Relaxed structures: Fd-3m LaNi2(110) on Im-3m W(110)

2 cells of LaNi2(110) on 11 of W(110), with [1-10] along [1-13]; the film is strained by +1.8% and +1.8% in the plane and −2.0% along its normal. The learned potential PET-MAD placed the film on the substrate, for up to three pairs of terminations. DFT then relaxed up to 6 Å on each side of the interface, with the rest of the substrate held and the rest of the film rigid, and the same atoms of each slab alone.

The interface (20 La, 40 Ni and 66 W atoms), relaxed in r2SCAN+rVV10:
126
Lattice="0.9119 5.1584 0 -14.5901 2.5792 0 0 0 38.4" pbc="T T F"
W -7.294 1.292 7.107
W -4.559 1.292 7.107
W -1.823 1.292 7.107
W -13.677 3.871 7.107
W -10.942 3.871 7.107
W -8.206 3.871 7.107
W -5.47 3.871 7.107
W -2.735 3.871 7.107
W 0.001 3.872 7.107
W -11.854 6.451 7.107
W -9.118 6.451 7.107
W 0.001 0.001 9.258
W -11.853 2.58 9.258
W -9.118 2.58 9.258
W -6.382 2.58 9.258
W -3.646 2.58 9.258
W -0.911 2.58 9.258
W -12.765 5.16 9.258
W -10.029 5.16 9.258
W -7.294 5.16 9.258
W -4.558 5.16 9.258
W -1.822 5.16 9.258
W -7.295 1.29 11.486
W -4.559 1.29 11.486
W -1.824 1.29 11.486
W -13.678 3.869 11.486
W -10.943 3.869 11.486
W -8.207 3.869 11.486
W -5.471 3.869 11.486
W -2.736 3.869 11.486
W 0 3.869 11.486
W -11.854 6.448 11.486
W -9.119 6.448 11.486
W -11.852 2.576 13.722
W -9.122 2.582 13.724
W -6.382 2.586 13.727
W -3.645 2.585 13.713
W -0.915 2.574 13.713
W 0.911 5.149 13.715
W -12.769 5.152 13.727
W -10.028 5.157 13.723
W -7.299 5.163 13.722
W -4.559 5.168 13.715
W -1.824 5.159 13.722
W -7.297 1.33 15.947
W -13.677 3.854 15.944
W -5.473 3.885 15.944
W -11.854 6.41 15.947
W -4.544 1.292 15.96
W -1.829 1.28 15.951
W -10.941 3.844 15.975
W -8.209 3.895 15.975
W -2.731 3.88 15.952
W -0.017 3.868 15.96
W -9.12 6.449 15.976
W -11.899 2.497 18.139
W -0.937 2.525 18.128
W -3.624 2.635 18.129
W 0.896 5.091 18.114
W -7.252 5.245 18.137
W -4.545 5.228 18.114
W -9.118 2.61 18.239
W -6.358 2.646 18.162
W -12.793 5.094 18.161
W -10.032 5.131 18.236
W -1.825 5.159 18.362
Ni -4.413 1.265 20.037
Ni -0.147 3.893 20.036
Ni -11.322 3.679 20.079
Ni -7.828 4.065 20.078
Ni -9.119 6.451 20.246
Ni -2.28 2.578 20.444
La -14.335 3.829 20.95
La -7.272 1.512 21.003
La -4.819 3.905 20.95
La -11.878 6.217 21.002
Ni -1.827 5.154 21.079
Ni -9.569 3.819 21.453
Ni -4.41 1.445 22.452
Ni -11.704 3.13 22.483
Ni -0.159 3.699 22.45
Ni -7.46 4.578 22.485
La -1.616 1.137 23.545
La -2.953 4.005 23.546
La -8.905 2.362 23.616
La -10.26 5.324 23.612
Ni -5.907 3.109 23.682
Ni -13.254 4.607 23.681
Ni -5.476 5.694 23.687
Ni -12.771 7.177 23.687
Ni -4.303 1.57 24.92
Ni -11.62 2.916 24.933
Ni -0.267 3.567 24.918
Ni -7.541 4.792 24.932
Ni -2.286 2.568 26.15
Ni -9.581 3.858 26.15
Ni -1.825 5.149 26.149
Ni -9.12 6.438 26.149
La -7.052 2.081 26.152
La -14.347 3.371 26.152
La -4.813 4.345 26.151
La -12.108 5.635 26.151
Ni -4.391 1.61 27.416
Ni -11.686 2.9 27.416
Ni -0.179 3.523 27.413
Ni -7.474 4.813 27.413
La -1.591 1.113 28.557
La -8.886 2.402 28.557
La -2.975 4.019 28.551
La -10.271 5.309 28.551
Ni -5.932 3.214 28.816
Ni -13.227 4.504 28.816
Ni -5.478 5.791 28.815
Ni -12.774 7.081 28.815
Ni -4.443 1.617 29.972
Ni -11.739 2.907 29.972
Ni -0.128 3.514 29.975
Ni -7.423 4.804 29.975
Ni -2.287 2.564 30.844
Ni -9.582 3.853 30.844
Ni -1.83 5.143 30.845
Ni -9.125 6.432 30.845
La -4.496 4.299 31.34
La -11.791 5.589 31.34
La -0.09 0.857 31.36
La -7.385 2.147 31.36

The strained slab of Fd-3m LaNi2(110) alone (20 La and 40 Ni atoms), relaxed in r2SCAN+rVV10:
60
Lattice="0.9119 5.1584 0 -14.5901 2.5792 0 0 0 25.6" pbc="T T F"
La -9.965 6.047 6.708
La -2.748 4.918 6.839
La -6.267 3.063 7.831
La -13.541 4.382 7.779
Ni -3.313 1.812 8.101
Ni -10.738 2.932 8.059
Ni -1.327 2.894 8.13
Ni -8.745 4.052 8.164
Ni -0.468 5.257 8.15
Ni -7.867 6.449 8.169
Ni -12.629 6.987 8.644
Ni -5.473 5.653 8.675
Ni -4.681 1.597 9.904
Ni 0.045 3.634 9.866
Ni -7.34 4.854 9.893
Ni -11.937 2.989 9.962
La -10.487 5.379 10.32
La -3.182 4.056 10.39
La -1.51 1.139 10.671
La -8.841 2.417 10.705
Ni -5.979 3.24 11.093
Ni -13.27 4.584 11.108
Ni -5.525 5.79 11.13
Ni -12.782 7.137 11.138
Ni -4.271 1.618 12.245
Ni -0.342 3.563 12.234
Ni -7.645 4.831 12.249
Ni -11.562 2.917 12.273
La -7.054 2.086 13.441
Ni -2.289 2.573 13.438
La -14.35 3.376 13.441
Ni -9.584 3.863 13.438
La -4.816 4.35 13.439
Ni -1.828 5.154 13.438
La -12.11 5.64 13.439
Ni -9.123 6.443 13.438
Ni -4.394 1.615 14.704
Ni -11.688 2.905 14.704
Ni -0.182 3.529 14.702
Ni -7.477 4.818 14.702
La -1.593 1.118 15.845
La -8.888 2.408 15.845
La -2.978 4.024 15.839
La -10.273 5.314 15.839
Ni -5.934 3.219 16.104
Ni -13.229 4.509 16.104
Ni -5.481 5.796 16.104
Ni -12.776 7.086 16.104
Ni -4.446 1.623 17.261
Ni -11.741 2.912 17.261
Ni -0.131 3.52 17.264
Ni -7.426 4.809 17.264
Ni -2.289 2.569 18.133
Ni -9.584 3.859 18.133
Ni -1.832 5.148 18.134
Ni -9.127 6.438 18.134
La -0.093 0.862 18.648
La -7.388 2.152 18.648
La -4.498 4.304 18.629
La -11.793 5.594 18.629

The interface (20 La, 40 Ni and 66 W atoms), relaxed in r2SCAN+rVV10:
126
Lattice="0.9119 5.1584 0 -14.5901 2.5792 0 0 0 38.4" pbc="T T F"
W -7.294 1.292 6.871
W -4.559 1.292 6.871
W -1.823 1.292 6.871
W -13.677 3.871 6.871
W -10.942 3.871 6.871
W -8.206 3.871 6.871
W -5.47 3.871 6.871
W -2.735 3.871 6.871
W 0.001 3.872 6.871
W -11.854 6.451 6.871
W -9.118 6.451 6.871
W 0.001 0.001 9.022
W -11.853 2.58 9.022
W -9.118 2.58 9.022
W -6.382 2.58 9.022
W -3.646 2.58 9.022
W -0.911 2.58 9.022
W -12.765 5.16 9.022
W -10.029 5.16 9.022
W -7.294 5.16 9.022
W -4.558 5.16 9.022
W -1.822 5.16 9.022
W -7.295 1.29 11.25
W -4.559 1.29 11.25
W -1.824 1.29 11.25
W -13.678 3.869 11.25
W -10.943 3.869 11.25
W -8.207 3.869 11.25
W -5.471 3.869 11.25
W -2.736 3.869 11.25
W 0 3.869 11.25
W -11.854 6.448 11.25
W -9.119 6.448 11.25
W -11.851 2.567 13.48
W -9.119 2.578 13.503
W -6.386 2.588 13.49
W -3.652 2.588 13.481
W -0.912 2.579 13.468
W -12.762 5.149 13.481
W -10.028 5.15 13.49
W -7.295 5.16 13.502
W -4.563 5.171 13.479
W -1.825 5.165 13.479
W -13.676 7.731 13.479
W -7.292 1.294 15.739
W -4.559 1.325 15.728
W -1.834 1.299 15.694
W -13.667 3.837 15.701
W -10.954 3.849 15.744
W -8.207 3.869 15.742
W -5.46 3.889 15.743
W -2.747 3.902 15.701
W 0.01 3.859 15.694
W -11.854 6.413 15.729
W -9.123 6.444 15.74
W -0.911 2.583 17.825
W -9.147 2.541 17.948
W -6.321 2.655 17.903
W -10.092 5.083 17.903
W 0.885 5.071 17.866
W -7.267 5.198 17.948
W -1.797 5.247 17.869
W -11.915 2.5 18.005
W -3.609 2.659 17.969
W -12.805 5.078 17.972
W -4.5 5.239 18.001
Ni -4.354 1.454 19.979
Ni -11.125 3.696 19.97
Ni -5.29 4.055 19.973
Ni -12.069 6.288 19.978
La 0.104 1.198 20.514
La -1.993 3.953 20.517
La -7.309 2.146 20.578
La -9.11 5.613 20.579
Ni -2.862 1.583 21.985
Ni -10.107 2.964 22.024
Ni -6.279 4.841 22.021
Ni -13.536 6.216 21.983
La -5.571 2.229 23.087
Ni -0.9 2.618 23.116
La -12.892 3.341 23.082
La -3.489 4.513 23.113
Ni -0.443 5.195 23.139
La -10.815 5.625 23.105
Ni -8.195 3.911 23.193
Ni -7.735 6.488 23.177
Ni -2.934 1.69 24.416
Ni -10.256 2.913 24.434
Ni -6.123 4.924 24.436
Ni -13.445 6.146 24.416
La -0.228 1.181 25.64
La -7.523 2.47 25.64
Ni -4.535 3.274 25.639
La -1.555 4.075 25.641
Ni -11.831 4.563 25.639
La -8.85 5.364 25.641
Ni -4.085 5.852 25.639
Ni -11.38 7.141 25.639
Ni -2.947 1.662 26.896
Ni -10.242 2.951 26.896
Ni -6.135 4.882 26.902
Ni -13.43 6.171 26.902
La -5.756 2.159 28.21
Ni -0.893 2.627 28.204
La -13.051 3.448 28.21
Ni -8.189 3.917 28.204
La -3.328 4.389 28.208
Ni -0.437 5.209 28.204
La -10.623 5.678 28.208
Ni -7.732 6.499 28.204
Ni -2.838 1.641 29.307
Ni -10.133 2.931 29.307
Ni -6.247 4.904 29.314
Ni -13.542 6.194 29.314
Ni -4.543 3.277 30.52
Ni -11.838 4.567 30.52
Ni -4.089 5.854 30.518
Ni -11.384 7.143 30.518
La 0.077 1.135 31.346
La -7.218 2.424 31.346
La -1.863 4.14 31.34
La -9.158 5.429 31.34
Ni -2.999 1.675 31.554
Ni -10.294 2.965 31.554
Ni -6.088 4.88 31.564
Ni -13.383 6.17 31.564

The strained slab of Fd-3m LaNi2(110) alone (20 La and 40 Ni atoms), relaxed in r2SCAN+rVV10:
60
Lattice="0.9119 5.1584 0 -14.5901 2.5792 0 0 0 25.6" pbc="T T F"
La -1.945 4.46 7.145
La -9.239 5.753 7.146
La 0.169 1.425 7.194
La -7.124 2.722 7.192
Ni -4.523 3.282 7.774
Ni -11.819 4.574 7.774
Ni -4.133 5.874 7.771
Ni -11.428 7.165 7.771
Ni -2.844 1.684 8.614
Ni -10.139 2.976 8.614
Ni -6.249 4.947 8.625
Ni -13.544 6.237 8.625
Ni -0.891 2.641 9.758
Ni -8.186 3.932 9.758
Ni -0.454 5.229 9.754
Ni -7.749 6.519 9.754
La -5.73 2.12 10.04
La -13.025 3.411 10.041
La -3.361 4.362 10.033
La -10.656 5.652 10.033
Ni -2.897 1.642 11.184
Ni -10.192 2.932 11.184
Ni -6.202 4.886 11.186
Ni -13.497 6.176 11.186
La -0.234 1.187 12.464
La -7.53 2.477 12.464
Ni -4.542 3.28 12.463
La -1.562 4.082 12.466
Ni -11.837 4.57 12.463
La -8.857 5.371 12.466
Ni -4.091 5.858 12.463
Ni -11.386 7.148 12.463
Ni -2.954 1.669 13.72
Ni -10.249 2.958 13.72
Ni -6.141 4.888 13.726
Ni -13.436 6.178 13.726
La -5.762 2.165 15.034
Ni -0.9 2.634 15.028
La -13.057 3.455 15.034
Ni -8.195 3.924 15.028
La -3.334 4.395 15.032
Ni -0.443 5.216 15.029
La -10.629 5.685 15.032
Ni -7.738 6.506 15.029
Ni -2.844 1.648 16.131
Ni -10.139 2.938 16.131
Ni -6.253 4.911 16.138
Ni -13.548 6.2 16.138
Ni -4.549 3.284 17.344
Ni -11.844 4.573 17.344
Ni -4.095 5.861 17.343
Ni -11.39 7.15 17.343
La 0.071 1.141 18.17
La -7.225 2.431 18.17
La -1.87 4.146 18.164
La -9.165 5.436 18.164
Ni -3.005 1.682 18.378
Ni -10.3 2.972 18.378
Ni -6.095 4.887 18.388
Ni -13.39 6.176 18.388
